Relaxed point defects in Er4Mg3Si2 (Cmmm)

Each is one defect in a periodic cell, named by the atoms that it adds and removes. Nearby atoms may have rearranged, and its site needn't be the most stable one. Unless it was free, the lattice is the bulk crystal's, which may come from another functional.

One interstitial N atom (Er24Mg18NSi12), relaxed in r2SCAN with the lattice free:
55
Lattice="-0.0058 -9.3666 0 -10.8136 -0.0068 0 0 0 -12.7143" pbc="T T T"
Si -9.667 -9.35 -10.568
Mg -5.423 -9.358 -10.596
Mg -8.131 -7.04 -10.624
Mg -2.724 -7.037 -10.618
Si -6.596 -4.731 -10.568
Si -4.234 -4.703 -10.604
Mg -0.026 -4.716 -10.596
Mg -8.128 -2.357 -10.581
Mg -2.722 -2.354 -10.607
Si -1.209 -0.005 -10.604
Er -0.024 -7.574 -8.478
Er -5.425 -6.5 -8.478
Er -8.521 -4.697 -8.479
Er -2.329 -4.704 -8.482
Er -5.425 -2.883 -8.481
Er -0.018 -1.825 -8.481
Er -7.736 -0.017 -8.479
Er -3.114 -0.003 -8.482
Mg -8.131 -7.04 -6.362
Mg -2.724 -7.037 -6.362
Si -6.605 -4.691 -6.362
Si -4.243 -4.691 -6.362
Mg -0.018 -4.687 -6.362
Mg -8.128 -2.357 -6.362
Mg -2.722 -2.354 -6.362
Si -9.651 -0.023 -6.362
Mg -5.425 -0.021 -6.362
Si -1.2 -0.017 -6.362
Er -0.024 -7.574 -4.247
Er -5.425 -6.5 -4.247
Er -8.521 -4.697 -4.245
Er -2.329 -4.704 -4.243
Er -5.425 -2.883 -4.243
Er -0.018 -1.825 -4.243
Er -7.736 -0.017 -4.245
Er -3.114 -0.003 -4.243
Si -9.667 -9.35 -2.157
Si -6.596 -4.731 -2.157
Mg -5.423 -9.358 -2.129
Mg -8.131 -7.04 -2.101
Mg -2.724 -7.037 -2.107
Si -4.234 -4.703 -2.12
Mg -0.026 -4.716 -2.129
Mg -8.128 -2.357 -2.144
Mg -2.722 -2.354 -2.118
Si -1.209 -0.005 -2.12
Er -0.033 -7.583 -0.005
Er -5.416 -6.491 -0.005
Er -2.336 -4.666 -0.005
Er -8.504 -4.587 -0.005
Er -5.628 -2.876 -0.005
N -8.128 -2.357 -0.005
Er -10.629 -1.838 -0.005
Er -7.752 -0.128 -0.005
Er -3.107 -0.041 -0.005
